Relaxed point defects in LaBi4Cs5Te10 (Cmcm)

Each is one defect in a periodic cell, named by the atoms that it adds and removes. Nearby atoms may have rearranged, and its site needn't be the most stable one. Unless it was free, the lattice is the bulk crystal's, which may come from another functional.

One Te vacancy (Bi16Cs20La4Te39), relaxed in r2SCAN+rVV10:
79
Lattice="11.523 -3.9887 0 11.523 -19.9436 0 23.0461 -7.9774 -17.7624" pbc="T T T"
Bi 37.009 -24.165 -17.749
Bi 32.25 -23.91 -17.726
La 34.628 -19.991 -17.672
Bi 27.675 -15.964 -17.725
Bi 32.256 -15.862 -17.665
La 34.532 -11.985 -17.749
Bi 39.086 -27.499 -17.556
Te 27.629 -13.301 -16.06
Te 41.422 -29.169 -16.05
Te 34.583 -25.227 -15.999
Te 37.001 -21.373 -15.967
Te 32.196 -21.287 -15.963
Te 29.979 -17.263 -16.021
Te 34.586 -17.229 -15.98
Te 32.193 -13.296 -15.978
Te 25.43 -9.27 -16.021
Cs 36.905 -26.567 -13.354
Cs 32.234 -26.568 -13.347
Cs 29.862 -22.62 -13.335
Cs 34.57 -22.555 -13.323
Cs 27.75 -18.726 -13.345
Cs 32.289 -18.573 -13.321
Cs 25.363 -14.637 -13.332
Cs 29.891 -14.645 -13.319
Cs 27.698 -10.691 -13.34
Cs 23.07 -10.578 -13.335
Te 34.576 -25.225 -10.662
Te 32.191 -21.298 -10.66
Te 25.434 -17.331 -10.654
Te 29.967 -25.266 -10.608
Te 27.635 -21.298 -10.601
Te 29.966 -17.298 -10.608
Te 27.633 -13.305 -10.592
Te 23.056 -13.241 -10.645
Te 20.68 -9.335 -10.642
Te 25.422 -9.326 -10.638
Bi 27.669 -23.957 -8.874
Bi 32.248 -23.941 -8.892
Bi 25.355 -19.956 -8.884
Bi 29.948 -19.949 -8.883
La 23.049 -15.968 -8.9
Bi 16.152 -11.98 -8.884
Bi 20.731 -11.971 -8.884
Bi 13.838 -7.993 -8.876
Bi 18.421 -7.988 -8.882
La 23.042 -7.985 -8.878
Te 18.469 -18.617 -7.167
Te 16.117 -14.628 -7.165
Te 18.455 -10.642 -7.168
Te 16.123 -6.661 -7.157
Te 20.669 -22.574 -7.124
Te 25.408 -22.596 -7.113
Te 23.048 -18.677 -7.126
Te 20.676 -14.624 -7.127
Te 13.882 -10.631 -7.126
Te 11.507 -6.716 -7.11
Cs 16.2 -17.261 -4.465
Cs 23.033 -21.307 -4.43
Cs 18.352 -21.224 -4.413
Cs 20.762 -17.326 -4.405
Cs 13.83 -13.328 -4.418
Cs 18.389 -13.269 -4.42
Cs 11.515 -9.383 -4.436
Cs 16.186 -9.325 -4.412
Cs 13.831 -5.372 -4.449
Cs 9.192 -5.306 -4.426
Te 20.662 -22.547 -1.75
Te 13.881 -18.616 -1.79
Te 11.51 -6.705 -1.771
Te 18.427 -18.553 -1.679
Te 11.569 -14.696 -1.69
Te 16.14 -14.674 -1.704
Te 9.178 -10.628 -1.706
Te 13.866 -10.645 -1.738
Te 6.939 -6.641 -1.686
Te 4.58 -2.675 -1.735
Bi 18.528 -15.902 -0.143
Bi 6.791 -3.893 -0.06
Bi 2.362 -3.963 -0.044
